Relaxed surfaces of Ba3Y2O6 (I4/mmm)

Miller indices refer to the conventional cell with roughly a = 4.4 Å, c = 21.8 Å. A slab's termination, or an adsorbate's site, needn't be the most stable one. Unless it was free, the lattice is the bulk crystal's, which may come from another functional.

A (101) slab (9 Ba, 18 O and 6 Y atoms), relaxed in r2SCAN+rVV10:
33
Lattice="4.3583 0 0 -2.1791 10.9053 0 0 0 27.9086" pbc="T T F"
O 0 2.159 7.893
Y 2.179 2.609 8.143
O 2.179 4.483 9.092
Ba 2.179 7.067 9.127
O 0 8.581 9.237
Ba 2.179 10.856 9.574
O 2.179 1.415 9.913
Ba 0 3.894 10.596
O 0 6.245 11.398
O 2.179 8.754 11.445
Y 0 8.347 11.456
O 0 1.198 12.013
Y 2.179 1.597 12.192
O 2.179 3.658 12.693
Ba 2.179 6.153 13.235
O 0 8.399 13.697
Ba 2.179 10.034 13.954
O 2.179 0.764 14.211
Ba 0 3.01 14.674
O 0 5.506 15.215
Y 0 7.566 15.717
O 2.179 7.966 15.896
O 0 0.409 16.464
Y 2.179 0.816 16.452
O 2.179 2.918 16.511
Ba 2.179 5.269 17.312
O 0 7.749 17.996
Ba 2.179 9.213 18.334
O 2.179 0.582 18.672
Ba 0 2.097 18.781
O 0 4.681 18.816
Y 0 6.554 19.765
O 2.179 7.005 20.016

A (001) slab (6 Ba, 12 O and 4 Y atoms), relaxed in r2SCAN+rVV10:
22
Lattice="4.3583 0 0 0 8.7165 0 0 0 24.3484" pbc="T T F"
O 4.342 0.475 7.905
Ba 2.166 2.193 7.852
O 4.344 3.886 7.907
Ba 2.168 6.559 8.41
O 4.345 6.549 9.856
Y 4.345 0.128 9.953
Y 4.345 4.253 9.951
O 2.166 4.433 10.357
O 2.166 8.662 10.356
O 4.345 2.19 10.823
Ba 2.166 6.548 12.132
Ba 2.166 2.19 12.215
O 4.345 6.548 13.524
O 2.166 0.074 13.99
O 2.166 4.304 13.99
Y 4.345 4.487 14.393
Y 4.345 8.611 14.396
O 4.345 2.19 14.49
Ba 2.168 2.201 15.937
O 4.342 4.834 16.441
O 4.344 8.244 16.44
Ba 2.166 6.552 16.495

A (100) slab (15 Ba, 30 O and 10 Y atoms), relaxed in r2SCAN+rVV10 with the first 11 atoms held:
55
Lattice="4.3583 0 0 0 21.3707 0 0 0 24.5165" pbc="T T F"
Ba 0 0 12.258
O 2.179 1.758 12.258
Ba 0 3.901 12.258
O 0 6.411 12.258
Y 0 8.528 12.258
O 2.179 8.928 12.258
O 2.179 12.443 12.258
Y 0 12.843 12.258
O 0 14.96 12.258
Ba 0 17.469 12.258
O 2.179 19.613 12.258
Ba 0 0 7.816
O 2.179 1.891 7.849
O 2.179 19.48 7.849
O 2.179 8.716 7.883
O 2.179 12.654 7.883
Y 0 8.29 8.014
Y 0 13.081 8.014
Ba 0 3.819 8.138
Ba 0 17.552 8.138
O 0 6.248 8.517
O 0 15.123 8.517
O 0 1.617 9.996
O 0 8.943 10.041
Ba 2.179 10.685 9.954
O 0 12.428 10.041
O 0 19.754 9.996
Y 2.179 2.039 10.055
O 2.179 4.136 10.145
O 2.179 17.235 10.145
Y 2.179 19.332 10.055
Ba 2.179 6.69 10.15
Ba 2.179 14.68 10.15
O 2.179 4.136 14.371
Ba 2.179 6.69 14.366
Ba 2.179 14.68 14.366
O 2.179 17.235 14.371
O 0 1.617 14.52
Y 2.179 2.039 14.461
O 0 8.943 14.475
O 0 12.428 14.475
Y 2.179 19.332 14.461
O 0 19.754 14.52
Ba 2.179 10.685 14.563
O 0 6.248 16
O 0 15.123 16
Ba 0 3.819 16.379
Ba 0 17.552 16.379
Y 0 8.29 16.503
Y 0 13.081 16.503
O 2.179 8.716 16.633
O 2.179 12.654 16.633
Ba 0 0 16.701
O 2.179 1.891 16.667
O 2.179 19.48 16.667

A (105) slab (12 Ba, 24 O and 8 Y atoms), relaxed in r2SCAN+rVV10 with the first 18 atoms held:
44
Lattice="4.3583 0 0 -2.1791 15.2608 0 0 0 28.0062" pbc="T T F"
O 2.179 2.489 12.206
Ba 2.179 5.546 12.211
Y 0 2.769 12.492
Y 2.179 11.897 12.463
Ba 0 14.963 12.477
Ba 0 9.12 12.743
O 0 12.177 12.748
O 0 0.933 13.732
O 0 4.251 14.003
O 2.179 7.303 14.003
O 2.179 10.621 14.274
Ba 2.179 2.434 15.263
O 0 14.638 15.258
Y 2.179 8.785 15.514
Ba 0 11.852 15.529
Y 2.179 14.918 15.544
Ba 0 6.008 15.795
O 0 9.065 15.8
O 0 9.777 8.618
O 0 14.564 8.87
O 2.179 5.726 9.001
Ba 2.179 8.696 9.127
Y 2.179 14.842 9.331
Y 0 5.876 9.468
Ba 2.179 2.746 9.687
Ba 0 11.842 9.771
O 0 1.403 10.289
O 0 4.221 10.726
O 2.179 13.573 11.013
O 0 7.208 11.06
O 2.179 10.364 11.067
O 0 1.19 16.939
O 2.179 4.346 16.946
O 2.179 13.242 16.993
O 2.179 7.333 17.281
O 2.179 10.151 17.717
Ba 0 14.973 18.235
Ba 0 8.808 18.319
Y 2.179 5.679 18.538
Y 2.179 11.974 18.675
Ba 0 2.858 18.879
O 0 5.829 19.005
O 0 12.251 19.136
O 2.179 1.778 19.388

A (001) slab (12 Ba, 24 O and 8 Y atoms), relaxed in r2SCAN+rVV10 with the first 24 atoms held:
44
Lattice="4.3583 0 0 0 8.7165 0 0 0 35.0338" pbc="T T F"
Ba 2.179 2.179 12.174
Ba 2.179 6.537 12.174
O 2.179 0 13.932
O 0 2.179 13.932
O 2.179 4.358 13.932
O 0 6.537 13.932
Y 0 0 14.332
Y 0 4.358 14.332
Ba 2.179 2.179 16.076
Ba 2.179 6.537 16.076
O 0 0 16.448
O 0 4.358 16.448
O 2.179 2.179 18.585
O 2.179 6.537 18.585
Ba 0 0 18.958
Ba 0 4.358 18.958
Y 2.179 2.179 20.702
Y 2.179 6.537 20.702
O 2.179 0 21.102
O 0 2.179 21.102
O 2.179 4.358 21.102
O 0 6.537 21.102
Ba 0 0 22.86
Ba 0 4.358 22.86
O 4.357 0.378 7.899
Ba 2.181 2.179 7.927
O 4.357 3.967 7.897
Ba 2.18 6.542 8.444
Y 0 0.101 9.954
Y 0 4.257 9.951
O 0 6.537 10.038
O 2.179 4.451 10.371
O 2.179 8.624 10.374
O 0 2.179 10.646
O 2.179 4.358 24.388
O 0 2.086 24.661
O 0 6.63 24.662
O 2.179 0 24.996
Y 2.179 2.28 25.08
Y 2.179 6.436 25.082
Ba 0.001 0.003 26.59
O 2.178 2.559 27.135
Ba 0.002 4.358 27.107
O 2.178 6.147 27.136

A (101) slab (15 Ba, 30 O and 10 Y atoms), relaxed in r2SCAN+rVV10 with the first 21 atoms held:
55
Lattice="4.3583 0 0 -2.1791 10.9053 0 0 0 36.4493" pbc="T T F"
O 2.179 0.851 14.306
Ba 0 2.952 14.734
O 0 5.411 15.235
Y 0 7.485 15.658
O 2.179 7.877 15.738
O 0 0.416 16.441
Y 2.179 0.808 16.521
O 2.179 2.882 16.944
Ba 2.179 5.341 17.445
O 0 7.441 17.873
Ba 2.179 9.164 18.225
O 0 10.886 18.576
Ba 0 2.081 19.004
O 0 4.54 19.506
Y 0 6.614 19.929
O 2.179 7.006 20.009
O 2.179 10.45 20.711
Y 0 10.842 20.791
O 2.179 2.011 21.214
Ba 2.179 4.47 21.715
O 0 6.57 22.144
O 0 2.147 7.923
Y 2.179 2.592 8.178
O 2.179 4.463 9.129
Ba 2.179 7.054 9.107
O 0 8.543 9.217
Ba 2.179 10.839 9.598
O 2.179 1.397 9.949
Ba 0 3.873 10.629
O 0 6.217 11.438
Y 0 8.323 11.447
O 2.179 8.734 11.415
O 0 1.176 12.055
Y 2.179 1.574 12.236
O 2.179 3.626 12.746
Ba 2.179 6.126 13.227
O 0 8.447 13.662
Ba 2.179 10.015 13.981
Ba 2.179 8.312 22.468
O 0 9.88 22.787
Ba 0 1.295 23.222
O 0 3.795 23.703
Y 0 5.847 24.213
O 2.179 6.245 24.394
O 2.179 1.205 25.012
O 2.179 9.593 25.034
Y 0 10.004 25.002
Ba 2.179 3.549 25.82
O 0 6.025 26.5
Ba 2.179 7.488 26.852
O 0 9.784 27.232
Ba 0 0.368 27.342
O 0 2.959 27.321
Y 0 4.829 28.271
O 2.179 5.275 28.526
